Relaxed structures: I4/mmm Mn2Au(110) on P63/mmc Mg(0001)

3 cells of Mn2Au(110) on 7 of Mg(0001), with [3-31] along [5-4-10]; the film is strained by +2.6% and −1.7% in the plane and −0.5% along its normal. The learned potential PET-MAD placed the film on the substrate, for up to three pairs of terminations. DFT then relaxed up to 6 Å on each side of the interface, with the rest of the substrate held and the rest of the film rigid, and the same atoms of each slab alone.

The interface (15 Au, 35 Mg and 30 Mn atoms), relaxed in r2SCAN+rVV10:
80
Lattice="-1.5709 8.1625 0 -6.2835 -5.4417 0 0 0 35.84" pbc="T T F"
Mg -6.283 -1.814 6.853
Mg -3.142 -1.814 6.853
Mg -4.713 0.907 6.853
Mg -1.571 0.907 6.853
Mg -6.283 3.628 6.853
Mg -3.142 3.628 6.853
Mg -1.571 6.349 6.853
Mg -6.282 -3.629 9.47
Mg -4.711 -0.908 9.47
Mg -1.57 -0.908 9.47
Mg -6.282 1.813 9.47
Mg -3.14 1.813 9.47
Mg -4.711 4.534 9.47
Mg -1.57 4.534 9.47
Mg -6.284 -1.814 12.067
Mg -3.142 -1.814 12.067
Mg -4.713 0.907 12.067
Mg -1.571 0.907 12.067
Mg -6.284 3.628 12.067
Mg -3.142 3.628 12.067
Mg -1.571 6.349 12.067
Mg -6.291 -3.613 14.62
Mg -4.7 -0.907 14.606
Mg -6.303 1.814 14.606
Mg -3.148 1.852 14.605
Mg -1.562 -0.887 14.664
Mg -1.568 4.527 14.661
Mg -4.728 4.551 14.661
Mg -4.718 0.908 17.095
Mg -6.139 -1.873 17.226
Mg -1.579 1.051 17.217
Mg -6.403 3.545 17.227
Mg -3.045 -1.779 17.261
Mg -3.202 3.682 17.258
Mg -1.585 6.261 17.255
Au -4.28 -1.807 19.597
Au -7.282 1.875 19.601
Au -2.574 2.602 19.592
Mn -6.277 -3.637 19.677
Mn -6.87 -0.861 19.735
Mn -2.1 -0.102 19.718
Mn -5.16 3.63 19.749
Mn -3.147 5.416 19.706
Mn -4.71 0.889 19.844
Mn -5.237 -2.747 22.016
Mn -3.146 -0.943 22.008
Au -1.048 0.89 22.02
Mn -3.657 1.799 22.045
Mn -6.277 2.704 22.031
Mn -1.589 3.609 22.005
Mn -2.084 6.338 21.993
Au -5.768 -0.035 22.079
Au -4.183 4.523 22.059
Mn -6.27 -3.638 24.384
Au -4.188 -1.835 24.384
Mn -6.819 -0.939 24.384
Mn -2.106 -0.032 24.384
Mn -4.699 0.897 24.384
Au -7.33 1.793 24.384
Au -2.617 2.699 24.384
Mn -5.248 3.595 24.384
Mn -3.128 5.432 24.384
Mn -5.248 -2.753 26.709
Mn -3.128 -0.917 26.709
Au -5.759 -0.021 26.709
Au -1.046 0.886 26.709
Mn -3.677 1.781 26.709
Mn -6.27 2.711 26.709
Mn -1.557 3.618 26.709
Au -4.188 4.513 26.709
Mn -2.106 6.316 26.709
Mn -6.27 -3.638 29.034
Au -4.188 -1.835 29.034
Mn -6.819 -0.939 29.034
Mn -2.106 -0.032 29.034
Mn -4.699 0.897 29.034
Au -7.33 1.793 29.034
Au -2.617 2.699 29.034
Mn -5.248 3.595 29.034
Mn -3.128 5.432 29.034

The strained slab of I4/mmm Mn2Au(110) alone (15 Au and 30 Mn atoms), relaxed in r2SCAN+rVV10:
45
Lattice="-1.5709 8.1625 0 -6.2835 -5.4417 0 0 0 22.4" pbc="T T F"
Mn -6.278 -3.647 6.529
Au -4.187 -1.835 6.539
Mn -6.809 -0.93 6.529
Mn -2.096 -0.023 6.529
Mn -4.707 0.887 6.529
Au -7.329 1.793 6.539
Au -2.616 2.7 6.539
Mn -5.238 3.604 6.529
Mn -3.136 5.422 6.529
Mn -5.242 -2.748 8.858
Mn -3.131 -0.922 8.858
Au -5.758 -0.021 8.874
Au -1.045 0.886 8.874
Mn -3.671 1.786 8.858
Mn -6.273 2.705 8.858
Mn -1.561 3.612 8.858
Au -4.187 4.513 8.874
Mn -2.1 6.321 8.858
Mn -6.269 -3.638 11.2
Au -4.187 -1.835 11.2
Mn -6.818 -0.939 11.2
Mn -2.105 -0.032 11.2
Mn -4.698 0.897 11.2
Au -7.329 1.793 11.2
Au -2.616 2.7 11.2
Mn -5.247 3.595 11.2
Mn -3.127 5.432 11.2
Mn -5.247 -2.753 13.525
Mn -3.127 -0.917 13.525
Au -5.758 -0.021 13.525
Au -1.045 0.886 13.525
Mn -3.676 1.781 13.525
Mn -6.269 2.711 13.525
Mn -1.556 3.618 13.525
Au -4.187 4.513 13.525
Mn -2.105 6.316 13.525
Mn -6.269 -3.638 15.851
Au -4.187 -1.835 15.851
Mn -6.818 -0.939 15.851
Mn -2.105 -0.032 15.851
Mn -4.698 0.897 15.851
Au -7.329 1.793 15.851
Au -2.616 2.7 15.851
Mn -5.247 3.595 15.851
Mn -3.127 5.432 15.851
